Relaxed structures: P4/mmm MnIr(110) on P-3m1 Nd2O2S(0001)

2 cells of MnIr(110) on 2 of Nd2O2S(0001), with [1-10] along [11-20]; the film is strained by +2.6% and −4.8% in the plane and +1.2% along its normal. The learned potential PET-MAD placed the film on the substrate, for up to three pairs of terminations. DFT then relaxed up to 6 Å on each side of the interface, with the rest of the substrate held and the rest of the film rigid, and the same atoms of each slab alone.

The interface (12 Ir, 12 Mn, 12 Nd, 12 O and 6 S atoms), relaxed in r2SCAN+rVV10:
54
Lattice="3.9576 0 0 0 6.8547 0 0 0 44.8" pbc="T T F"
O 3.953 2.282 6.933
O 1.974 5.71 6.933
Nd 1.973 1.139 7.531
Nd 3.952 4.567 7.531
S 3.954 0.002 9.525
S 1.975 3.429 9.525
Nd 3.951 2.282 11.503
Nd 1.972 5.709 11.503
O 1.979 1.143 12.176
O 0 4.57 12.176
O 0 2.285 13.934
O 1.979 5.712 13.934
Nd 1.979 1.143 14.55
Nd 0 4.57 14.55
S 0 0 16.459
S 1.979 3.427 16.459
Nd 0 2.285 18.369
Nd 1.979 5.712 18.369
O 1.979 1.143 18.985
O 0 4.57 18.985
O 0 2.285 20.742
O 1.979 5.712 20.742
Nd 1.975 1.144 21.357
Nd 0.004 4.571 21.358
S 3.926 0.004 23.267
S 2.008 3.432 23.266
Nd 0.201 2.295 25.191
Nd 1.775 5.726 25.192
O 2.296 1.086 25.817
O 3.634 4.511 25.823
Mn 2.881 0.855 27.697
Mn 3.045 4.284 27.701
Ir 0.946 2.562 28.113
Ir 1.009 6.015 28.109
Ir 2.964 2.607 29.914
Ir 2.947 6.026 29.913
Mn 0.975 0.876 29.976
Mn 0.98 4.306 29.96
Mn 2.954 0.879 31.878
Ir 0.982 2.592 31.917
Mn 2.956 4.306 31.888
Ir 0.97 6.017 31.918
Mn 0.976 0.875 33.86
Ir 2.955 2.589 33.86
Mn 0.976 4.303 33.86
Ir 2.955 6.017 33.86
Mn 2.955 0.875 35.813
Ir 0.976 2.589 35.813
Mn 2.955 4.303 35.813
Ir 0.976 6.017 35.813
Mn 0.976 0.875 37.765
Ir 2.955 2.589 37.765
Mn 0.976 4.303 37.765
Ir 2.955 6.017 37.765

The slab of P-3m1 Nd2O2S(0001) alone (12 Nd, 12 O and 6 S atoms), relaxed in r2SCAN+rVV10:
30
Lattice="3.9576 0 0 0 6.8547 0 0 0 33.6" pbc="T T F"
O 3.953 2.282 7.273
O 1.974 5.71 7.273
Nd 1.973 1.139 7.871
Nd 3.952 4.567 7.871
S 3.954 0.002 9.864
S 1.975 3.429 9.864
Nd 3.951 2.282 11.843
Nd 1.972 5.709 11.843
O 1.979 1.143 12.516
O 0 4.57 12.516
O 0 2.285 14.273
O 1.979 5.712 14.273
Nd 1.979 1.143 14.889
Nd 0 4.57 14.889
S 0 0 16.799
S 1.979 3.427 16.799
Nd 0 2.285 18.708
Nd 1.979 5.712 18.708
O 1.979 1.143 19.324
O 0 4.57 19.324
O 0 2.285 21.081
O 1.979 5.712 21.081
Nd 1.979 1.143 21.7
Nd 0 4.57 21.7
S 1.979 3.427 23.613
S 0 6.854 23.613
Nd 0 2.283 25.534
Nd 1.978 5.71 25.534
O 1.979 1.141 26.129
O 0 4.568 26.128

The strained slab of P4/mmm MnIr(110) alone (12 Ir and 12 Mn atoms), relaxed in r2SCAN+rVV10:
24
Lattice="3.9576 0 0 0 6.8547 0 0 0 23.04" pbc="T T F"
Mn 2.957 0.883 6.507
Mn 2.957 4.31 6.507
Ir 0.978 2.596 6.676
Ir 0.978 6.023 6.676
Mn 0.978 0.883 8.588
Ir 2.957 2.597 8.58
Mn 0.978 4.31 8.588
Ir 2.957 6.024 8.58
Mn 2.957 0.883 10.529
Mn 2.957 4.31 10.529
Ir 0.978 2.596 10.55
Ir 0.978 6.023 10.55
Mn 0.978 0.883 12.496
Ir 2.957 2.596 12.496
Mn 0.978 4.31 12.496
Ir 2.957 6.024 12.496
Mn 2.957 0.883 14.448
Ir 0.978 2.596 14.448
Mn 2.957 4.31 14.448
Ir 0.978 6.024 14.448
Mn 0.978 0.883 16.401
Ir 2.957 2.596 16.401
Mn 0.978 4.31 16.401
Ir 2.957 6.024 16.401
